Relaxed crystal structures

Ni3B4 (Immm), relaxed in r2SCAN:
{"group": "Immm", "cell": {"a": 2.958, "b": 12.457, "c": 2.971}, "sites": [["Ni", "2c", 0.5, 0.5, 0], ["Ni", "4g", 0, 0.1886, 0], ["B", "4g", 0, 0.3564, 0], ["B", "4h", 0, 0.4324, 0.5]]}

VNi3B5 (Cmcm), relaxed in r2SCAN:
{"group": "Cmcm", "cell": {"a": 2.975, "b": 32.115, "c": 2.964}, "sites": [["V", "4c", 0, 0.4603, 0.25], ["Ni", "4c", 0, 0.613, 0.25], ["Ni", "4c", 0, 0.8396, 0.25], ["Ni", "4c", 0, 0.2266, 0.25], ["B", "4c", 0, 0.0136, 0.25], ["B", "4c", 0, 0.0674, 0.25], ["B", "4c", 0, 0.904, 0.25], ["B", "4c", 0, 0.6783, 0.25], ["B", "4c", 0, 0.2912, 0.25]]}

CrNi3B5 (Cmcm), relaxed in r2SCAN:
{"group": "Cmcm", "cell": {"a": 2.988, "b": 31.982, "c": 2.959}, "sites": [["Cr", "4c", 0, 0.4608, 0.25], ["Ni", "4c", 0, 0.613, 0.25], ["Ni", "4c", 0, 0.8399, 0.25], ["Ni", "4c", 0, 0.2265, 0.25], ["B", "4c", 0, 0.0136, 0.25], ["B", "4c", 0, 0.0667, 0.25], ["B", "4c", 0, 0.9046, 0.25], ["B", "4c", 0, 0.6781, 0.25], ["B", "4c", 0, 0.2913, 0.25]]}

CrNi3B5 (Cmcm), no spin, relaxed in r2SCAN:
{"group": "Cmcm", "cell": {"a": 2.919, "b": 32.195, "c": 2.963}, "sites": [["Cr", "4c", 0, 0.4619, 0.25], ["Ni", "4c", 0, 0.6123, 0.25], ["Ni", "4c", 0, 0.84, 0.25], ["Ni", "4c", 0, 0.2266, 0.25], ["B", "4c", 0, 0.0135, 0.25], ["B", "4c", 0, 0.0668, 0.25], ["B", "4c", 0, 0.9046, 0.25], ["B", "4c", 0, 0.6779, 0.25], ["B", "4c", 0, 0.2914, 0.25]]}
